Relaxed structures: amorphous Zr50Ti30La20 oxide

A learned potential made each cell by melting and quenching, and DFT then relaxed it at 0 K.

A cell of the glass, with its volume free (La6O63Ti10Zr17), relaxed in r2SCAN+rVV10:
96
Lattice="10.6104 0 0 0 10.6104 0 0 0 10.6104" pbc="T T T"
O 6.194 1.676 0.046
O 2.765 6.166 0.047
O 8.074 6.408 0.201
O 10.595 6.456 0.411
O 5.537 7.073 0.445
O 3.349 3.128 0.456
O 2.085 8.685 0.454
La 7.824 8.91 0.476
O 6.266 4.404 0.593
Zr 4.247 8.903 0.565
Ti 10.372 0.465 0.661
Zr 7.736 2.76 0.73
Zr 4.15 4.848 0.872
O 9.081 4.405 1.137
O 1.367 1.312 1.253
O 9.511 1.912 1.369
O 10.143 9.474 1.4
Zr 1.495 6.981 1.531
Zr 3.348 1.376 1.628
O 5.798 9.792 1.583
La 0.544 3.464 1.857
O 2.346 5.157 2.19
Ti 8.59 5.96 2.16
O 3.796 7.641 2.204
O 3.339 10.111 2.367
O 8.072 10.438 2.541
O 7.905 7.648 2.584
O 7.224 2.409 2.683
Ti 6.434 0.428 2.789
O 4.778 4.746 2.952
O 4.871 1.797 3.071
O 10.205 6.035 3.072
O 1.256 8.216 3.134
O 2.474 2.672 3.288
O 7.572 5.119 3.411
Ti 2.923 8.701 3.548
Ti 3.034 4.292 3.791
La 5.794 7.045 3.841
La 9.624 9.14 3.763
Zr 6.191 3.549 4.013
O 10.279 3.258 4.22
O 0.67 0.096 4.443
O 6.021 10.251 4.398
O 3.528 7.136 4.613
O 1.655 5.061 4.706
Zr 10.065 5.163 4.993
O 3.152 9.757 5.076
O 8.749 0.55 5.178
O 4.021 3.749 5.323
La 3.946 1.317 5.354
Zr 10.43 1.654 5.383
O 6.28 2.223 5.552
O 6.058 5.169 5.565
O 8.98 7.028 5.679
O 1.165 8.092 5.813
O 6.326 7.793 6.008
Zr 6.998 0.275 6.083
Zr 2.329 6.433 6.11
Ti 1.57 9.97 6.097
O 8.611 4.303 6.248
O 1.69 1.528 6.328
O 0.395 5.754 6.623
Zr 7.422 6.132 6.787
O 10.472 9.852 6.863
O 5.207 10.482 7.142
O 4.17 6.689 7.2
Zr 4.742 4.314 7.25
Zr 10.231 7.601 7.337
O 9.841 2.074 7.421
O 7.842 9.574 7.447
Ti 8.166 3.17 7.747
O 2.703 4.807 7.672
Zr 5.378 8.469 7.74
O 2.505 10.053 7.678
O 7.345 1.499 7.926
O 4.263 2.429 7.948
O 6.682 4.45 7.996
Zr 9.251 0.145 8.309
O 1.538 7.288 8.264
O 9.149 6.112 8.362
O 6.648 7.061 8.504
La 1.764 2.544 8.587
Ti 3.142 6.358 8.895
Zr 5.28 0.883 9.118
O 10.097 8.772 9.077
O 3.764 8.176 9.177
Zr 1.558 9.228 9.234
O 4.626 5.183 9.352
O 0.585 0.504 9.463
O 8.554 3.546 9.459
O 5.846 9.55 9.552
O 0.514 4.068 9.856
Ti 9.711 5.223 9.952
Ti 6.465 5.918 10.049
O 8.686 0.342 10.212
O 3.694 0.338 10.356

A cell of the glass, with its volume free (La8O66Ti10Zr17), relaxed in r2SCAN+rVV10:
101
Lattice="10.8939 0 0 0 10.8939 0 0 0 10.8939" pbc="T T T"
Ti 2.364 5.79 -0.001
O 2.271 7.955 0.101
O 2.959 10.542 0.134
O 2.228 4 0.342
O 4.327 5.864 0.339
O 7.874 9.145 0.266
O 6.551 1.394 0.541
Zr 0.192 7.972 0.579
O 4.767 8.926 0.699
O 7.162 5.499 0.809
Zr 7.043 3.298 0.892
Zr 4.958 0.152 0.971
O 0.942 6.127 1.245
O 3.912 1.95 1.327
La 1.448 0.904 1.441
Ti 8.593 6.447 1.621
O 10.81 2.715 1.853
Zr 3.022 8.817 1.928
O 0.962 9.375 1.909
O 9.037 0.137 1.965
Zr 5.543 6.106 2.041
O 9.727 8.079 2.308
Zr 7.971 9.34 2.345
O 5.684 4.099 2.425
O 6.204 10.303 2.412
O 7.166 7.357 2.47
O 4.201 7.384 2.645
O 7.989 2.837 2.681
O 9.265 5.243 2.679
O 3.733 10.493 2.796
Zr 4.034 3.035 3.123
La 0.705 4.627 3.129
Zr 9.532 1.71 3.237
O 3.116 4.908 3.228
O 2.188 2.28 3.549
O 0.34 0.307 3.635
O 2.108 7.876 3.632
O 5.414 1.439 3.893
Zr 0.32 8.743 3.985
Ti 5.471 10.445 4.111
O 5.494 6.082 4.389
Zr 3.499 6.562 4.449
La 7.609 4.545 4.452
O 7.251 9.5 4.472
O 10.256 3.298 4.609
O 0.033 6.756 4.607
O 4.633 8.933 4.892
Zr 1.714 0.922 4.995
O 8.876 0.993 5.039
O 4.441 3.349 5.137
O 8.078 6.714 5.41
O 1.593 9.752 5.427
O 9.82 9.019 5.518
O 3.635 0.405 5.575
Ti 5.5 1.896 5.778
O 6.973 2.851 5.955
O 2.901 5.143 6.021
O 6.176 0.125 6.11
Ti 3.317 9.471 6.141
Zr 8.443 10.386 6.099
La 6.239 7.597 6.191
Zr 9.882 6.649 6.319
O 3.244 7.543 6.307
O 0.802 1.869 6.476
Ti 10.49 3.511 6.487
O 8.958 4.633 6.523
Ti 4.245 4.184 6.853
O 0.481 5.039 6.88
O 5.618 5.317 7.2
O 0.749 7.701 7.353
O 4.766 2.399 7.495
Zr 2.124 6.24 7.65
O 4.277 9.602 7.723
O 9.743 10.733 7.789
O 9.205 7.822 7.917
O 7.21 9.391 7.891
O 9.969 2.735 8.129
Ti 10.811 9.21 8.119
Ti 6.003 10.745 8.078
La 7.574 3.526 8.229
O 1.371 10.406 8.205
O 7.218 1.125 8.449
Ti 0.525 1.185 8.383
O 3.53 4.594 8.55
O 1.71 2.402 8.944
O 7.394 5.909 8.976
O 3.491 7.048 8.968
Zr 5.301 5.826 9.367
O 1.167 5.752 9.504
O 5.828 7.825 9.464
Zr 7.944 7.762 9.503
O 5.141 10.824 9.736
La 3.82 2.546 9.797
Zr 3.906 8.941 9.777
O 10.491 9.108 9.908
O 5.826 3.835 9.995
O 10.832 1.152 10.23
La 8.62 0.442 10.345
La 10.866 3.684 10.331
O 8.575 3.073 10.52
O 9.404 6.791 10.855

A cell of the glass, with its volume free (La6O65Ti11Zr17), relaxed in r2SCAN+rVV10:
99
Lattice="10.7242 0 0 0 10.7242 0 0 0 10.7242" pbc="T T T"
O 1.902 4.36 0.145
O 8.881 6.535 0.126
O 7.569 2.992 0.223
Zr 1.396 8.898 0.303
O 5.203 4.334 0.663
O 8.697 0.715 0.936
O 1.009 6.964 0.937
Ti 7.383 7.121 1.141
O 5.677 7.809 1.129
O 3.241 8.733 1.194
O 0.671 2.068 1.345
Zr 9.43 2.703 1.323
O 5.777 1.715 1.534
Ti 6.375 3.42 1.692
O 10.265 4.672 1.838
O 8.159 8.556 1.843
La 3.599 0.524 1.858
O 0.244 9.448 1.996
O 7.316 5.753 2.359
Zr 9.051 10.249 2.57
O 8.142 3.322 2.738
O 4.525 6.1 2.672
Ti 4.266 7.854 2.674
La 1.91 5.429 2.832
O 5.057 9.66 2.86
O 2.456 2.958 3.117
O 9.849 1.373 3.311
O 2.533 7.687 3.421
O 5.702 3.838 3.5
Zr 9.12 5.309 3.489
O 7.442 0.234 3.723
O 10.678 6.64 3.867
Zr 0.794 8.572 3.863
O 1.742 10.669 3.896
O 4.825 1.244 3.972
Zr 0.861 2.012 4.106
Zr 6.076 5.812 4.25
Ti 5.746 10.47 4.278
Zr 4.046 3.066 4.404
O 10.539 3.827 4.441
O 9.669 9.389 4.367
O 7.863 6.996 4.472
O 5.202 7.67 4.466
O 3.372 5.044 4.718
La 8.256 2.331 5.018
O 7.936 4.617 5.034
O 2.673 1.758 5.437
O 4.106 9.838 5.554
Zr 8.464 8.466 5.696
Ti 2.463 10.497 5.674
O 1.383 8.958 5.839
O 6.598 9.644 5.845
O 0.334 1.488 6.115
O 4.671 3.553 6.238
O 5.53 5.959 6.419
O 1.588 6.396 6.455
Zr 5.154 8.157 6.481
O 6.457 1.635 6.611
La 10.358 5.202 6.673
Zr 3.36 5.349 6.723
O 9.885 7.624 6.821
O 1.778 3.958 6.925
Ti 1.877 2.217 7.148
O 7.102 7.654 7.246
O 8.692 10.047 7.202
O 9.237 3.084 7.362
O 3.57 7.339 7.463
O 2.087 10.705 7.552
Ti 5.308 2.72 7.72
Zr 1.493 7.969 7.727
Zr 6.806 10.654 7.76
O 3.594 1.905 7.878
Ti 6.671 5.829 8.059
O 5.047 9.51 8.168
La 10.281 0.506 8.308
O 8.45 5.507 8.289
O 6.611 3.891 8.407
O 4.125 4.494 8.547
O 1.09 2.193 8.879
Ti 8.406 3.351 8.906
O 0.461 6.441 8.871
O 5.617 1.278 9.024
O 8.137 1.447 8.989
La 8.809 7.974 8.981
Zr 3.567 0.283 9.183
O 0.171 9.102 9.264
O 2.765 8.824 9.363
O 6.299 6.82 9.528
O 7.324 9.798 9.65
O 9.889 3.636 10.117
Zr 4.664 8.208 10.131
Ti 3.768 4.697 10.325
O 3.654 6.445 10.399
O 1.988 0.239 10.636
O 3.459 2.224 10.603
Ti 1.677 2.439 10.612
Zr 10.722 5.573 10.641
Zr 6.834 0.823 10.675
O 4.852 10.339 10.712

A cell of the glass, with its volume free (La8O66Ti10Zr17), relaxed in r2SCAN+rVV10:
101
Lattice="10.9705 0 0 0 10.9705 0 0 0 10.9705" pbc="T T T"
O 2.388 8.448 0.071
O 3.45 0.025 0.296
O 10.726 6.444 0.329
O 8.178 9.818 0.337
O 10.931 9.121 0.398
Ti 9.985 10.627 0.52
O 5.148 2.216 0.553
O 9.747 2.723 0.603
O 2.277 2.955 0.75
Zr 1.441 5.118 0.74
O 3.433 5.764 0.894
La 5.69 4.665 1.008
O 8.251 4.716 0.957
Ti 4.099 9.393 1.035
Ti 3.547 1.668 1.169
O 0.455 0.836 1.285
Zr 1.189 8.536 2.017
O 5.418 10.031 2.142
O 0.328 4.33 2.215
O 7.586 1.098 2.268
Zr 7.425 10.118 2.252
Zr 9.418 3.79 2.448
O 1.528 6.623 2.409
O 3.293 8.64 2.52
O 9.695 10.457 2.472
O 5.895 6.606 2.734
O 3.556 1.312 2.926
O 4.33 4.014 2.949
O 8.005 8.282 3.05
Ti 0.198 0.544 3.176
O 1.497 10.219 3.174
La 3.668 6.285 3.399
O 10.649 8.146 3.381
O 9.957 2.118 3.663
O 7.621 3.423 3.695
O 9.21 5.417 3.737
Ti 6.709 7.375 4.146
Zr 7.887 1.46 4.22
Zr 3.072 3.037 4.171
O 1.372 1.701 4.407
O 2.111 4.696 4.433
Ti 9.401 9.069 4.384
La 3.596 10.357 4.393
O 7.815 10.357 4.384
La 0.33 6.147 4.54
O 5.986 1.157 4.897
O 10.469 10.642 4.895
O 5.196 8.241 5.147
O 6.659 5.956 5.24
Zr 8.074 4.579 5.307
O 2.552 7.357 5.389
O 8.133 8.121 5.553
Zr 10.901 2.24 5.781
O 10.089 4.184 5.871
O 10.537 8.342 5.981
O 8.889 1.764 6.094
O 3.713 2.838 6.052
O 2.068 10.181 6.19
Ti 3.918 7.396 6.518
Zr 5.47 2.007 6.622
O 6.706 3.63 6.624
La 6.637 9.866 6.565
Ti 0.386 9.985 6.62
O 4.549 10.904 6.704
O 4.304 5.743 6.943
O 8.651 5.755 7.088
O 0.021 0.783 7.236
O 0.992 3.49 7.165
Zr 9.131 7.734 7.429
O 8.871 9.89 7.669
O 6.975 1.036 7.772
Zr 10.421 4.65 7.943
O 10.897 6.629 8.029
Zr 9.035 0.897 8.149
O 6.972 7.907 8.095
La 6.474 5.386 8.181
O 3.761 8.149 8.235
La 2.91 3.743 8.354
O 0.818 9.285 8.38
La 3.087 10.604 8.499
O 4.635 2.089 8.564
O 9.635 2.852 8.707
O 2.031 1.617 9.208
O 8.974 5.056 9.515
O 4.669 5.278 9.646
O 9.21 7.823 9.605
O 5.879 10.35 9.562
O 1.886 6.265 9.69
Zr 0.502 7.812 9.722
Zr 6.082 1.401 9.809
O 10.393 0.45 9.892
O 6.765 3.551 9.928
O 0.742 4.068 9.917
Zr 7.034 8.674 9.982
O 8.076 1.385 10.055
Zr 3.694 6.974 10.056
Ti 8.565 3.248 10.278
Zr 0.635 2.095 10.507
O 7.112 6.76 10.745
Ti 8.892 6.218 10.877
O 5.099 8.282 10.929

A cell of the glass, with its volume free (La6O63Ti10Zr17), relaxed in r2SCAN+rVV10:
96
Lattice="10.74 0 0 0 10.74 0 0 0 10.74" pbc="T T T"
O 0.288 0.109 0.028
Zr 2.192 1.119 0.137
O 2.058 3.173 0.088
O 4.674 4.078 0.147
O 0.135 8.058 0.053
O 6.957 2.17 0.409
O 4.142 8.647 0.396
Ti 8.484 3.498 0.875
O 4.067 0.969 0.976
Zr 2.071 8.296 0.99
O 3.12 6.355 1.115
O 8.476 10.715 1.154
Ti 10.237 0.778 1.606
O 9.708 4.85 1.556
O 6.431 9.234 1.599
O 1.204 1.668 1.926
O 6.111 6.184 1.851
O 8.5 7.568 1.914
La 1.258 4.473 1.975
O 2.448 9.899 2.009
La 5.288 2.887 2.121
Zr 4.678 10.057 2.122
O 7.409 3.917 2.326
O 9.378 2.254 2.459
Ti 4.429 6.331 2.479
O 1.135 7.245 2.638
Zr 8.101 5.764 2.749
Zr 8.141 9.405 2.785
O 10.379 10.199 2.752
O 5.906 0.713 2.99
O 4.306 7.978 3.237
O 3.87 4.88 3.353
La 1.894 0.594 3.962
O 3.822 2.216 4.062
O 1.022 4.021 4.224
O 9.637 6.135 4.243
Ti 0.342 7.61 4.2
O 6.855 8.347 4.228
Zr 8.832 1.896 4.328
O 4.085 10.261 4.279
O 8.249 10.737 4.379
O 9.445 8.524 4.484
O 6.843 2.553 4.568
O 7.107 5.594 4.577
O 10.618 1.133 5.037
Zr 5.332 1.163 4.992
Zr 5.03 8.64 5.107
O 1.126 9.102 5.168
O 8.995 3.505 5.567
Zr 10.571 4.747 5.607
Zr 8.079 7.259 5.577
La 3.217 3.867 5.663
O 0.964 6.619 5.685
Zr 9.854 10.166 5.852
Zr 6.926 4.037 6.009
O 3.683 7.347 6.013
O 5.858 10.291 6.217
O 2.535 1.489 6.274
O 5.247 2.588 6.515
O 5.164 5.14 6.486
O 6.238 7.647 6.656
O 8.592 0.617 6.827
O 8.495 5.698 6.868
Zr 1.906 8.096 6.911
O 8.683 8.719 6.895
O 1.128 4.07 6.95
O 3.199 9.661 7.248
Ti 4.931 6.641 7.414
O 0.607 10.093 7.6
Ti 2.228 0.548 7.687
Zr 7.315 10.044 7.674
O 7.253 3.722 8.005
O 0.422 7.647 8.291
O 3.249 4.188 8.486
O 3.353 7.359 8.535
Ti 8.357 5.049 8.728
O 1.326 1.681 8.897
Zr 1.255 3.713 8.942
O 3.69 0.714 9.024
O 6.861 0.835 8.958
La 5.376 2.648 9.029
O 10.108 4.662 8.971
O 5.999 9.012 9.017
O 5.489 6.113 9.139
Zr 4.043 9.361 9.212
O 8.984 9.966 9.348
O 8.755 6.816 9.398
Ti 0.005 9.556 9.438
Ti 10.605 6.615 9.643
O 2.058 9.539 9.914
Zr 3.68 5.496 9.982
O 1.441 5.612 10.038
Ti 8.082 0.938 10.362
O 7.728 4.696 10.455
O 9.429 2.173 10.554
La 6.882 7.573 10.738

A cell of the glass, with its volume free (La6O63Ti10Zr17), relaxed in r2SCAN+rVV10:
96
Lattice="10.6871 0 0 0 10.6871 0 0 0 10.6871" pbc="T T T"
Zr 9.069 3.782 0.047
O 2.109 3.455 0.051
Ti 8.685 0.748 0.333
O 6.925 0.154 0.442
Zr 2.561 8.252 0.428
Ti 3.432 4.562 0.516
O 10.28 2.055 0.614
O 10.471 5.246 0.631
O 2.443 6.095 0.584
Zr 6.014 8.98 0.664
O 7.655 2.603 0.891
O 5.327 7.067 0.978
La 9.567 7.585 1.143
O 7.994 5.4 1.216
O 4.696 2.095 1.42
O 2.054 1.173 1.717
O 1.064 7.699 2.016
O 8.809 0.753 2.34
O 2.968 9.095 2.337
O 3.574 4.381 2.35
Zr 0.159 1.646 2.51
O 0.127 10.126 2.541
O 5.717 9.612 2.639
La 6.605 1.537 2.74
Zr 3.334 2.388 2.867
O 8.301 8.761 2.945
La 1.336 5.483 3.04
O 9.532 3.426 3.17
Zr 8.247 5.068 3.294
O 1.404 2.984 3.438
O 6.561 3.812 3.409
O 9.785 6.385 3.394
Ti 1.199 8.958 3.436
Ti 4.004 9.943 3.567
O 6.719 6.521 3.734
Ti 9.202 10.195 3.77
O 4.457 0.985 3.95
O 3.765 6.452 3.855
Zr 5.141 4.977 4.237
Zr 6.692 8.438 4.225
O 2.209 10.189 4.441
O 10.264 1.151 4.528
O 4.074 3.303 4.742
O 1.529 7.453 4.744
O 7.607 10.59 4.732
O 4.66 8.759 4.767
O 10.412 9.247 4.87
Zr 10.021 3.205 5.223
O 8.624 4.795 5.347
Ti 3.272 7.373 5.3
O 0.716 4.741 5.383
O 5.882 5.22 6.002
La 9.97 6.921 6.033
Zr 0.969 0.227 6.096
O 7.452 8.434 6.125
O 3.188 5.77 6.32
Zr 4.315 2.165 6.441
O 2.906 0.688 6.589
O 0.488 2.27 6.65
O 5.743 0.624 6.849
O 8.643 2.771 6.818
Ti 1.886 4.644 6.924
O 4.119 7.894 6.919
Zr 7.532 10.413 6.869
O 2.824 3.204 7.248
Zr 7.301 4.418 7.184
O 9.585 0.182 7.272
O 1.297 9.342 7.334
O 8.216 6.2 7.542
O 5.731 3.13 7.638
O 0.59 5.867 7.714
Ti 9.929 2.092 8.133
Ti 4.049 6.478 8.121
O 9.244 8.405 8.148
La 3.929 9.849 8.191
Ti 7.563 7.759 8.322
O 6.577 9.382 8.405
O 5.838 6.438 8.65
O 2.826 5.168 8.805
O 0.603 0.984 8.941
Zr 0.099 9.548 8.952
O 10.384 3.698 9.057
O 3.73 1.294 9.337
O 8.489 1.623 9.331
O 3.357 7.658 9.28
O 7.596 4.342 9.393
Zr 0.976 5.571 9.684
La 5.911 2.213 9.86
O 0.602 7.626 9.997
O 1.803 9.92 10.228
Zr 2.049 1.379 10.332
O 7.547 7.685 10.28
O 5.077 4.376 10.483
Zr 6.47 5.839 10.584
O 9.526 9.887 10.627
O 4.336 9.498 10.672
